Relaxed structures from a DFT study of the asymmetric 70° grain boundary (1 -1 0)/(5 -1 -12) in C11b WSi2

They can include metastable forms and reference structures, such as a clean host or a free molecule. Learned potentials proposed many of the starting structures, and made any amorphous part.

A form of the boundary (138 Si and 69 W atoms), relaxed in r2SCAN:
207
Lattice="7.8274 0 -0.0043 3.8901 11.3424 -0.0079 -0.0038 -5.6031 31.6322" pbc="T T T"
Si 2.622 1.118 1.096
Si 5.202 1.119 1.101
W 7.828 1.129 1.108
Si 1.285 3.396 1.055
W 3.905 3.396 1.073
Si 6.527 3.396 1.053
Si 2.606 5.676 1.117
Si 5.197 5.678 1.122
W 7.814 5.677 1.122
W 3.899 7.95 1.193
Si 6.517 7.953 1.206
Si 9.103 7.954 1.218
Si 5.186 10.206 1.2
W 7.806 10.202 1.174
Si 10.432 10.21 1.194
Si 2.605 3.378 3.278
Si 5.212 3.383 3.287
W 7.817 3.422 3.315
Si 1.295 1.125 3.366
W 3.919 1.082 3.38
Si 6.52 1.132 3.375
W 3.902 5.685 3.353
Si 6.515 5.692 3.353
Si 9.115 5.679 3.356
W 7.819 7.956 3.495
Si 10.446 7.966 3.513
W 3.899 10.209 3.488
Si 6.515 10.191 3.529
Si 9.098 10.193 3.507
Si 5.197 7.97 3.552
W 3.886 3.355 5.417
Si 6.484 3.443 5.482
Si 9.145 3.374 5.464
Si 5.192 5.699 5.549
Si 5.216 1.068 5.642
W 7.817 1.174 5.552
Si 2.617 5.674 5.552
W 7.816 5.697 5.592
Si 2.59 1.131 5.681
W 3.902 7.885 5.833
Si 9.128 7.93 5.788
Si 5.136 10.247 5.938
Si 10.471 10.25 5.93
Si 6.503 7.855 6.023
W 7.808 10.171 5.976
Si 6.398 4.898 7.496
Si 9.232 5.012 7.483
W 3.889 4.978 7.57
W 5.871 2.445 7.708
Si 8.424 2.344 7.757
Si 3.292 2.472 7.753
Si 5.236 -0.074 8.013
Si 2.621 -0.027 8.046
W 7.806 -0.053 8.176
Si 8.441 8.729 8.384
W 5.881 8.847 8.377
Si 11.142 8.783 8.366
Si 5.213 6.45 9.022
W 7.806 6.293 9.057
Si 10.39 6.415 9.068
W 1.938 3.724 9.504
Si 7.184 3.764 9.542
Si 4.563 3.772 9.615
W 3.931 1.283 9.928
Si 6.521 1.274 9.936
Si 1.31 1.25 9.953
Si 0.67 -1.224 10.3
Si 3.294 -1.209 10.287
W 5.874 -1.226 10.301
W 3.869 7.677 10.827
Si 6.488 7.693 10.782
Si 9.09 7.681 10.832
Si 3.249 5.178 11.311
W 5.869 5.161 11.323
Si 8.463 5.168 11.29
Si 2.608 2.619 11.764
Si 5.228 2.641 11.783
W 7.83 2.65 11.766
W 1.968 0.135 12.187
Si 4.57 0.134 12.161
Si 7.189 0.144 12.182
Si 5.196 9.01 12.637
W 7.794 9.014 12.636
Si 10.396 9.007 12.62
Si 4.537 6.511 13.091
Si 7.158 6.523 13.104
W 9.763 6.511 13.102
W 3.902 4.004 13.561
Si 6.508 4.006 13.555
Si 9.125 4.014 13.566
Si 3.26 1.503 14.014
W 5.865 1.5 14.007
Si 8.47 1.494 13.995
Si 2.594 -0.997 14.447
W 7.816 -0.993 14.448
Si 5.211 -0.985 14.459
W 5.838 7.858 14.91
Si 8.442 7.859 14.896
Si 11.064 7.866 14.914
Si 5.196 5.371 15.371
W 7.803 5.364 15.364
Si 10.407 5.359 15.356
Si 4.539 2.855 15.808
Si 7.158 2.868 15.821
W 9.762 2.862 15.81
Si 1.29 0.364 16.273
W 3.893 0.359 16.266
Si 6.501 0.352 16.258
Si 0.632 -2.143 16.715
Si 3.254 -2.136 16.733
W 5.858 -2.135 16.72
W 3.88 6.716 17.181
Si 6.485 6.708 17.17
Si 9.103 6.72 17.182
Si 3.227 4.229 17.634
W 5.832 4.224 17.622
Si 8.436 4.22 17.616
Si 2.572 1.71 18.063
Si 5.189 1.717 18.075
W 7.795 1.719 18.068
W 1.933 -0.788 18.527
Si 4.538 -0.8 18.525
Si 7.159 -0.788 18.539
Si 1.3 -3.284 19.01
W 3.902 -3.291 18.994
Si 6.501 -3.287 18.993
Si 4.508 5.579 19.448
W 9.728 5.588 19.442
Si 7.126 5.589 19.468
Si 6.468 3.082 19.846
W 3.866 3.073 19.863
Si 9.088 3.104 19.865
Si 8.447 0.545 20.319
Si 3.234 0.555 20.339
W 5.828 0.562 20.306
Si 2.606 -1.958 20.798
Si 5.209 -1.97 20.847
W 7.828 -1.954 20.802
W 5.823 6.949 21.329
Si 8.402 6.932 21.342
Si 11.026 6.947 21.329
Si 5.175 4.449 21.693
W 7.765 4.44 21.702
Si 10.387 4.474 21.677
Si 7.134 1.951 22.015
Si 4.512 1.959 22.087
W 9.758 1.999 22.126
Si 1.306 -0.692 22.561
Si 6.484 -0.727 22.607
W 3.89 -0.569 22.573
Si 3.256 -3.006 23.245
Si 0.555 -3.059 23.264
W 5.815 -3.123 23.253
W 3.891 5.776 23.454
Si 6.461 5.797 23.616
Si 9.076 5.75 23.583
W 5.826 3.278 23.921
Si 8.404 3.251 23.877
Si 3.272 3.379 23.873
Si 2.465 0.711 24.146
W 7.808 0.745 24.06
Si 5.298 0.826 24.134
Si 5.193 -2.132 25.606
Si 1.225 -4.527 25.699
Si 6.561 -4.524 25.691
W 3.888 -4.447 25.653
Si 2.568 -2.206 25.841
W 7.794 -2.162 25.796
Si 9.107 4.593 25.948
W 3.88 0.026 26.038
Si 6.481 4.655 25.988
Si 6.505 0.024 26.08
Si 9.08 0.049 26.077
Si 5.213 2.28 26.147
W 3.88 4.549 26.077
Si 2.551 2.349 26.165
W 7.81 2.368 26.212
Si 2.598 -4.47 28.122
Si 5.181 -4.468 28.1
W 7.797 -4.486 28.141
Si 1.25 -2.242 28.117
W 3.878 -2.233 28.134
Si 6.499 -2.247 28.078
W 7.778 4.641 28.249
Si 2.581 0.044 28.274
Si 5.181 0.032 28.277
W 7.794 0.038 28.276
W 3.879 2.301 28.314
Si 6.484 2.34 28.343
Si 5.176 4.591 28.254
Si 10.402 4.599 28.263
Si 9.092 2.345 28.352
Si 1.265 -4.487 30.436
Si 6.511 -4.483 30.429
Si 2.594 -2.231 30.412
Si 5.179 -2.23 30.423
W 7.797 -2.227 30.436
W 3.89 -4.479 30.456
W 3.882 0.046 30.508
Si 6.5 0.045 30.508
Si 9.091 0.047 30.512
W 3.868 4.594 30.522
Si 6.495 4.604 30.528
Si 9.075 4.605 30.534
Si 5.17 2.327 30.577
W 7.792 2.327 30.556
Si 10.411 2.327 30.575

A form of the boundary (144 Si and 72 W atoms), relaxed in r2SCAN:
216
Lattice="7.8274 0 0.0001 3.8901 11.3424 -0.0012 2.0143 -0.659 33.1471" pbc="T T T"
W 7.815 5.663 1.142
W 3.897 7.936 1.109
Si 6.516 7.926 1.104
Si 9.108 7.925 1.105
Si 5.186 10.202 1.093
W 7.808 10.205 1.095
Si 10.425 10.201 1.085
Si 2.614 1.144 1.153
Si 5.209 1.147 1.154
W 7.825 1.137 1.152
Si 1.285 3.415 1.182
W 3.906 3.41 1.163
Si 6.527 3.415 1.18
Si 2.608 5.669 1.156
Si 5.194 5.665 1.156
W 3.894 10.196 3.341
Si 6.5 10.215 3.306
Si 9.114 10.219 3.296
Si 1.307 1.142 3.437
Si 6.535 1.142 3.416
W 3.909 1.165 3.393
Si 5.198 7.906 3.371
W 7.817 7.914 3.355
Si 10.424 7.918 3.378
Si 2.605 3.421 3.465
Si 5.204 3.419 3.476
W 7.818 3.436 3.469
W 3.9 5.656 3.464
Si 6.527 5.668 3.473
Si 9.104 5.671 3.477
W 7.812 10.182 5.407
Si 5.214 10.032 5.456
Si 10.372 10.143 5.522
Si 5.223 1.19 5.628
W 7.856 1.175 5.589
W 3.892 7.853 5.633
Si 2.637 1.255 5.718
Si 6.526 7.938 5.659
Si 9.095 7.958 5.654
W 3.904 3.443 5.771
Si 6.545 3.385 5.835
Si 9.109 3.398 5.845
Si 2.591 5.682 5.842
Si 5.206 5.69 5.83
W 7.814 5.709 5.843
W 5.91 11.024 7.524
Si 11.088 11.139 7.523
Si 8.438 11.025 7.596
Si 5.209 8.602 7.746
Si 10.464 8.662 7.716
W 7.838 8.467 7.847
Si 5.204 3.302 7.999
Si 2.54 3.491 8.175
W 7.785 3.468 8.158
W 3.887 5.65 8.189
Si 6.511 5.713 8.171
Si 9.095 5.788 8.16
Si 8.556 1.188 9.018
Si 3.315 1.175 9.078
W 5.868 1.117 9.2
Si 6.557 9.942 9.644
Si 9.164 9.936 9.635
W 11.741 9.99 9.635
Si 3.388 7.505 9.979
W 5.878 7.474 10.003
Si 8.426 7.472 10.057
Si 2.632 5.015 10.399
Si 5.195 5.095 10.443
W 7.849 5.069 10.518
W 2.004 2.563 10.809
Si 7.199 2.591 10.816
Si 4.582 2.49 10.91
Si 1.343 0.048 11.367
W 3.948 0.016 11.411
Si 6.566 0.04 11.373
Si 4.591 8.846 11.838
W 9.822 8.82 11.823
Si 7.203 8.86 11.856
W 3.945 6.374 12.316
Si 6.547 6.386 12.271
Si 9.178 6.358 12.276
Si 3.288 3.899 12.699
W 5.878 3.895 12.674
Si 8.509 3.887 12.68
Si 2.641 1.392 13.142
Si 5.262 1.401 13.171
W 7.871 1.4 13.162
W 5.89 10.224 13.644
Si 8.497 10.221 13.628
Si 11.118 10.23 13.642
Si 5.243 7.739 14.105
W 7.85 7.732 14.101
Si 10.451 7.717 14.094
Si 4.584 5.229 14.53
Si 7.207 5.241 14.539
W 9.807 5.225 14.547
W 3.943 2.743 14.977
Si 6.542 2.734 14.968
Si 9.163 2.745 14.987
Si 3.299 0.246 15.445
W 5.906 0.243 15.436
Si 8.509 0.241 15.424
Si 6.531 9.08 15.894
Si 9.15 9.089 15.914
W 11.753 9.083 15.909
Si 8.493 6.583 16.343
W 5.89 6.585 16.356
Si 11.109 6.595 16.358
Si 2.623 4.085 16.789
Si 5.239 4.097 16.804
W 7.842 4.095 16.791
W 1.98 1.596 17.238
Si 4.582 1.59 17.233
Si 7.201 1.599 17.253
Si 5.224 10.439 17.723
W 7.826 10.437 17.711
Si 10.433 10.433 17.702
Si 4.57 7.935 18.16
Si 7.19 7.946 18.179
W 9.79 7.937 18.17
Si 6.525 5.439 18.608
W 3.925 5.455 18.6
Si 9.148 5.451 18.617
W 5.883 2.947 19.046
Si 8.49 2.941 19.042
Si 3.281 2.962 19.053
Si 2.615 0.45 19.505
Si 5.236 0.459 19.519
W 7.842 0.456 19.503
W 5.861 9.28 19.985
Si 8.471 9.279 19.976
Si 11.092 9.288 20.005
Si 10.445 6.781 20.448
Si 5.224 6.792 20.467
W 7.854 6.784 20.473
W 9.787 4.305 20.831
Si 4.554 4.321 20.871
Si 7.185 4.294 20.876
Si 6.529 1.82 21.291
Si 9.141 1.834 21.309
W 3.91 1.86 21.324
W 9.784 10.663 21.736
Si 7.166 10.64 21.774
Si 12.389 10.632 21.78
Si 9.15 8.189 22.237
Si 6.533 8.089 22.331
W 11.728 8.116 22.338
W 5.883 5.611 22.629
Si 8.537 5.585 22.704
Si 11.1 5.664 22.748
Si 5.307 3.208 23.09
W 7.854 3.205 23.144
Si 10.344 3.175 23.168
W 1.991 0.69 23.512
Si 4.569 0.744 23.512
Si 7.175 0.737 23.503
W 7.865 9.563 23.947
Si 5.176 9.491 24.129
Si 10.418 9.505 24.069
Si 4.637 4.892 24.987
Si 7.221 4.967 24.976
W 9.846 5.029 24.958
W 5.948 7.211 24.989
Si 11.193 7.189 24.972
Si 8.529 7.378 25.148
W 5.894 2.213 25.3
Si 3.269 2.018 25.431
Si 8.523 2.078 25.401
Si 2.644 -0.46 25.624
Si 5.294 -0.345 25.551
W 7.823 -0.344 25.623
W 5.919 4.971 27.304
Si 8.526 4.989 27.317
Si 11.141 4.997 27.305
Si 4.624 7.281 27.302
Si 7.187 7.295 27.312
W 9.828 7.236 27.376
Si 11.096 9.425 27.429
Si 4.637 2.721 27.493
Si 7.206 2.742 27.488
W 9.84 2.826 27.514
Si 8.509 9.489 27.519
Si 3.36 0.537 27.625
W 5.876 9.505 27.558
W 5.921 0.498 27.74
Si 8.518 0.647 27.691
Si 4.629 5.009 29.67
Si 7.206 5.012 29.674
W 9.833 5.024 29.683
W 5.914 7.244 29.678
Si 8.528 7.261 29.671
Si 11.128 7.258 29.682
Si 7.197 9.538 29.731
Si 12.425 9.538 29.71
Si 7.233 0.465 29.841
W 9.838 0.484 29.806
Si 3.308 2.761 29.769
W 5.916 2.765 29.792
Si 8.534 2.774 29.776
W 9.824 9.514 29.754
Si 4.618 0.461 29.851
W 9.835 2.744 32.038
Si 4.624 2.755 32.042
Si 7.216 2.754 32.043
W 5.917 5.016 32.005
Si 8.538 5.014 31.991
Si 11.124 5.011 31.991
Si 7.205 7.265 31.967
W 9.827 7.269 31.983
Si 12.447 7.265 31.965
W 5.907 9.542 31.995
Si 8.523 9.533 31.993
Si 11.118 9.536 31.994
Si 3.307 0.479 32.062
W 5.925 0.475 32.052
Si 8.547 0.478 32.054

A form of the boundary (138 Si and 69 W atoms), relaxed in r2SCAN:
207
Lattice="7.8274 0 -0.0057 3.8901 11.3424 0.0042 0.0509 -5.5991 31.6837" pbc="T T T"
Si 2.622 1.117 1.105
Si 5.203 1.12 1.111
W 7.828 1.128 1.116
Si 1.285 3.396 1.069
W 3.904 3.398 1.09
Si 6.53 3.396 1.075
Si 2.608 5.672 1.113
Si 5.201 5.677 1.123
W 7.813 5.678 1.122
W 3.901 7.947 1.177
Si 6.51 7.954 1.175
Si 9.102 7.957 1.199
Si 5.184 10.207 1.2
W 7.808 10.203 1.167
Si 10.436 10.211 1.184
Si 2.595 3.355 3.306
Si 5.219 3.382 3.303
W 7.82 3.42 3.328
Si 9.106 5.681 3.339
Si 1.292 1.125 3.385
W 3.918 1.081 3.393
Si 6.525 1.134 3.392
W 3.9 5.689 3.353
Si 6.524 5.697 3.375
Si 5.192 7.967 3.544
W 7.808 7.957 3.457
Si 10.463 7.954 3.479
W 3.9 10.204 3.487
Si 6.507 10.2 3.531
Si 9.098 10.208 3.478
W 3.913 3.347 5.431
Si 6.512 3.469 5.512
Si 2.601 5.427 5.463
Si 5.206 5.722 5.545
W 7.818 1.175 5.568
Si 9.101 3.411 5.579
W 7.849 5.725 5.6
Si 9.107 8.121 5.576
Si 5.225 1.078 5.656
Si 2.585 1.157 5.706
W 3.846 7.898 5.879
Si 6.586 -1.054 5.993
Si 6.497 7.87 6.037
Si 5.132 10.241 5.955
W 7.801 10.206 5.981
Si 9.69 6.647 7.266
Si 6.441 4.921 7.507
W 3.917 5.066 7.564
W 5.873 2.471 7.73
Si 8.424 2.412 7.788
Si 3.273 2.587 7.777
Si 5.243 -0.031 8.041
Si 2.627 0.037 8.053
W 7.819 0 8.208
Si 8.414 8.813 8.441
Si 11.172 8.838 8.434
W 5.884 8.884 8.363
Si 5.25 6.48 9.034
W 7.862 6.312 9.066
Si 10.447 6.155 9.363
Si 7.244 3.811 9.536
W 1.978 3.751 9.589
Si 4.597 3.808 9.619
W 3.949 1.308 9.937
Si 1.326 1.272 9.983
Si 6.538 1.316 9.96
Si 0.69 -1.198 10.335
Si 3.298 -1.174 10.315
W 5.89 -1.213 10.304
Si 6.537 7.693 10.781
W 3.903 7.691 10.861
Si 9.119 7.707 10.851
Si 8.488 5.185 11.322
Si 3.3 5.133 11.431
W 5.9 5.183 11.352
Si 2.62 2.653 11.764
Si 5.251 2.663 11.804
W 7.837 2.671 11.798
W 1.989 0.155 12.212
Si 4.587 0.163 12.182
Si 7.207 0.169 12.207
Si 10.422 9.023 12.647
Si 5.225 9.03 12.659
W 7.82 9.037 12.651
Si 4.572 6.538 13.125
Si 7.186 6.544 13.13
W 9.79 6.534 13.141
W 3.93 4.017 13.608
Si 6.531 4.03 13.583
Si 9.146 4.03 13.598
Si 3.281 1.524 14.038
W 5.884 1.518 14.031
Si 8.491 1.516 14.02
Si 2.617 -0.98 14.473
Si 5.234 -0.965 14.483
W 7.839 -0.972 14.472
W 5.865 7.879 14.938
Si 8.467 7.88 14.923
Si 11.089 7.886 14.946
Si 5.222 5.39 15.407
W 7.827 5.386 15.396
Si 10.431 5.38 15.39
Si 4.565 2.87 15.845
Si 7.18 2.893 15.842
W 9.786 2.881 15.838
Si 1.314 0.383 16.298
W 3.918 0.377 16.291
Si 6.523 0.373 16.28
Si 0.656 -2.124 16.741
W 5.88 -2.116 16.749
Si 3.278 -2.117 16.764
W 3.906 6.735 17.216
Si 6.511 6.728 17.204
Si 9.128 6.743 17.214
Si 8.464 4.239 17.649
Si 3.254 4.247 17.668
W 5.861 4.245 17.656
Si 2.599 1.733 18.089
Si 5.214 1.733 18.104
W 7.815 1.746 18.079
W 1.955 -0.771 18.546
Si 4.559 -0.781 18.557
Si 7.174 -0.775 18.562
Si 1.323 -3.26 19.04
W 3.925 -3.274 19.036
Si 6.521 -3.267 19.028
Si 4.538 5.594 19.48
Si 7.158 5.6 19.505
W 9.757 5.608 19.476
W 3.908 3.092 19.889
Si 6.494 3.1 19.883
Si 9.125 3.11 19.924
W 5.845 0.58 20.335
Si 8.446 0.63 20.256
Si 3.257 0.578 20.366
Si 2.626 -1.944 20.836
W 7.842 -1.928 20.826
Si 5.208 -1.93 20.906
Si 8.447 6.937 21.372
W 5.855 6.976 21.383
Si 11.056 6.961 21.352
Si 5.207 4.447 21.728
Si 10.419 4.491 21.704
W 7.797 4.455 21.75
Si 7.149 1.955 22.069
W 9.767 2.012 22.098
Si 4.501 1.952 22.151
Si 1.299 -0.392 22.324
W 3.883 -0.549 22.621
Si 6.495 -0.717 22.653
Si 3.331 -3.05 23.246
Si 0.574 -3.075 23.253
W 5.861 -3.121 23.325
W 3.926 5.763 23.479
Si 9.118 5.725 23.634
Si 6.503 5.794 23.647
Si 8.473 3.176 23.91
Si 3.321 3.351 23.899
W 5.872 3.292 23.957
W 7.828 0.696 24.123
Si 5.305 0.842 24.18
Si 2.055 -0.884 24.422
Si 1.269 -4.526 25.69
Si 6.613 -4.478 25.732
W 3.944 -4.443 25.707
Si 5.248 -2.107 25.65
W 7.899 -2.135 25.808
Si 9.16 4.606 25.981
Si 6.521 4.685 26.031
Si 2.639 -2.358 26.111
W 3.896 0.038 26.087
Si 6.539 0.041 26.142
Si 2.644 2.352 26.109
W 3.927 4.588 26.119
Si 9.144 0.336 26.224
Si 5.233 2.294 26.175
W 7.832 2.416 26.256
Si 6.553 -2.204 28.144
Si 2.647 -4.445 28.209
Si 5.238 -4.437 28.156
W 7.845 -4.441 28.201
Si 1.283 -2.191 28.209
W 3.938 -2.194 28.23
Si 2.639 0.082 28.348
Si 5.221 0.066 28.312
W 7.845 0.074 28.334
Si 5.22 4.629 28.295
Si 10.454 4.638 28.302
W 7.827 4.682 28.294
W 3.926 2.343 28.359
Si 6.527 2.381 28.384
Si 9.15 2.408 28.381
Si 1.31 -4.448 30.503
W 3.937 -4.44 30.52
Si 6.561 -4.444 30.487
Si 2.643 -2.194 30.488
Si 5.235 -2.191 30.512
W 7.844 -2.185 30.51
W 3.932 0.085 30.565
Si 6.544 0.086 30.565
Si 9.137 0.091 30.574
Si 5.215 2.367 30.612
W 7.841 2.365 30.597
Si 10.46 2.367 30.618
W 3.917 4.635 30.572
Si 6.542 4.643 30.577
Si 9.124 4.646 30.582

A form of the boundary (134 Si and 67 W atoms), relaxed in r2SCAN:
201
Lattice="7.8274 0 0.0031 3.8901 11.3424 0.0122 -0.0609 -5.9527 31.131" pbc="T T T"
Si 1.298 3.419 1.046
Si 2.617 1.133 1.077
Si 5.205 1.138 1.081
W 7.827 1.134 1.081
W 3.907 3.392 1.062
Si 6.523 3.416 1.055
Si 5.2 5.679 1.15
W 7.816 5.673 1.139
Si 2.602 5.678 1.154
W 3.894 7.946 1.187
Si 6.512 7.93 1.227
Si 9.103 7.926 1.227
Si 5.189 10.197 1.181
W 7.804 10.215 1.172
Si 10.421 10.199 1.178
Si 1.307 1.133 3.302
Si 6.511 1.133 3.307
Si 2.622 3.43 3.312
Si 5.211 3.438 3.31
W 7.833 3.383 3.283
W 3.908 1.112 3.356
W 3.899 5.676 3.353
W 3.887 10.209 3.421
Si 6.491 5.688 3.471
Si 9.149 5.687 3.485
Si 10.439 7.929 3.548
W 7.8 7.962 3.484
Si 6.501 10.17 3.469
Si 9.091 10.166 3.463
Si 5.189 7.923 3.586
W 7.818 1.172 5.446
Si 6.547 3.422 5.406
Si 9.154 3.429 5.446
Si 5.21 1.008 5.53
W 3.95 3.329 5.471
Si 2.58 1.105 5.582
W 7.828 5.63 5.616
Si 6.509 -1.058 5.722
Si 1.282 -1.056 5.757
W 7.775 10.129 5.821
Si 6.437 7.71 5.915
Si 9.164 7.8 5.858
W 3.883 8.171 5.858
Si 3.883 5.723 6.091
Si 5.952 4.826 7.112
Si 9.701 5.009 7.207
W 5.824 2.247 7.576
Si 3.261 2.424 7.625
Si 8.34 2.179 7.652
Si 5.194 -0.225 7.84
W 7.775 -0.306 7.945
Si 2.609 -0.185 7.873
Si 8.378 8.565 8.163
W 5.867 8.712 8.242
Si 11.07 8.419 8.331
W 7.681 6.109 8.716
Si 5.11 6.246 8.819
Si 7.123 3.666 9.226
W 1.874 3.543 9.305
Si 4.496 3.719 9.278
Si 1.276 1.09 9.736
W 3.881 1.126 9.71
Si 6.492 1.11 9.739
Si 0.648 -1.398 10.118
Si 3.277 -1.375 10.083
W 5.862 -1.403 10.08
Si 9.192 7.398 10.418
Si 6.52 7.508 10.533
W 3.911 7.512 10.614
Si 8.441 5.027 10.979
Si 3.196 5.066 10.982
W 5.833 5.01 11.06
Si 2.582 2.487 11.522
Si 5.189 2.516 11.503
W 7.792 2.482 11.529
Si 4.547 -0.027 11.935
W 1.947 -0.018 11.963
Si 7.164 -0.025 11.956
Si 5.187 8.839 12.398
W 7.798 8.845 12.383
Si 10.377 8.828 12.367
Si 4.521 6.341 12.847
Si 7.149 6.362 12.839
W 9.737 6.354 12.855
W 3.88 3.857 13.309
Si 6.485 3.85 13.302
Si 9.099 3.868 13.301
Si 8.452 1.348 13.755
Si 3.243 1.352 13.769
W 5.847 1.35 13.759
Si 2.593 -1.161 14.199
Si 5.203 -1.147 14.211
W 7.808 -1.146 14.213
Si 8.431 7.7 14.646
W 5.828 7.702 14.665
Si 11.049 7.712 14.661
Si 5.179 5.214 15.124
W 7.782 5.21 15.117
Si 10.385 5.208 15.106
W 1.921 2.709 15.568
Si 4.524 2.708 15.559
Si 7.145 2.711 15.577
Si 1.284 0.211 16.031
W 3.887 0.208 16.019
Si 6.49 0.204 16.012
Si 0.62 -2.293 16.476
Si 3.238 -2.281 16.49
W 5.841 -2.284 16.471
W 3.861 6.565 16.924
Si 6.466 6.566 16.926
Si 9.076 6.58 16.937
Si 3.217 4.071 17.382
W 5.822 4.069 17.377
Si 8.426 4.067 17.368
Si 2.57 1.551 17.836
Si 5.184 1.568 17.834
W 7.789 1.562 17.827
W 1.932 -0.935 18.282
Si 4.52 -0.943 18.297
Si 7.148 -0.922 18.289
Si 6.482 -3.42 18.739
Si 1.292 -3.409 18.769
W 3.871 -3.426 18.754
Si 4.505 5.444 19.18
Si 7.122 5.446 19.202
W 9.722 5.437 19.174
W 3.877 2.937 19.607
Si 6.48 2.903 19.634
Si 9.087 2.932 19.614
W 5.836 0.409 20.077
Si 3.228 0.392 20.158
Si 8.473 0.353 20.155
W 7.758 -2.093 20.522
Si 5.149 -2.09 20.604
Si 2.477 -1.979 20.719
Si 11.021 6.817 21.019
W 5.807 6.822 21.057
Si 8.392 6.794 21.053
Si 5.177 4.309 21.398
W 7.788 4.293 21.426
Si 10.393 4.329 21.4
W 9.795 1.876 21.832
Si 7.173 1.7 21.858
Si 4.546 1.753 21.911
Si 6.559 -0.827 22.317
W 3.988 -0.69 22.421
Si 0.599 -3 22.805
W 5.802 -3.293 22.894
Si 3.291 -3.146 22.974
W 3.894 5.725 23.191
Si 6.475 5.644 23.296
Si 9.06 5.603 23.263
Si 8.408 2.995 23.512
Si 3.329 3.24 23.485
W 5.845 3.172 23.561
Si 1.968 0.41 23.93
Si 5.717 0.592 24.024
Si 7.786 -0.304 25.045
Si 5.232 -2.291 25.222
W 3.894 -4.71 25.316
W 7.786 -2.752 25.278
Si 2.505 -2.381 25.279
Si 5.16 6.477 25.414
Si 10.387 6.475 25.38
W 3.841 -0.211 25.52
Si 9.089 4.314 25.554
Si 6.459 4.411 25.607
Si 2.515 1.99 25.69
Si 5.122 1.997 25.731
W 7.719 2.09 25.665
W 3.851 4.246 25.69
Si 1.23 -2.51 27.589
Si 6.48 -2.504 27.55
Si 5.168 -4.751 27.668
W 7.782 -4.79 27.715
Si 2.578 -4.747 27.674
W 3.869 -2.543 27.653
Si 2.52 -0.268 27.652
Si 5.178 -0.269 27.666
W 7.77 -0.257 27.784
Si 6.458 1.981 27.827
Si 9.047 1.989 27.824
Si 5.158 4.286 27.83
W 7.761 4.307 27.78
Si 10.362 4.286 27.835
W 3.836 2.035 27.853
Si 2.566 -2.507 29.909
Si 5.158 -2.511 29.91
W 7.775 -2.528 29.95
Si 1.248 -4.78 29.958
W 3.865 -4.796 29.965
Si 6.48 -4.778 29.956
W 3.853 -0.255 29.997
Si 6.469 -0.26 29.987
Si 9.067 -0.259 29.982
Si 5.146 2.003 30.082
W 7.762 2.027 30.075
Si 10.371 2 30.091
W 3.842 4.285 30.056
Si 6.464 4.281 30.056
Si 9.052 4.286 30.059
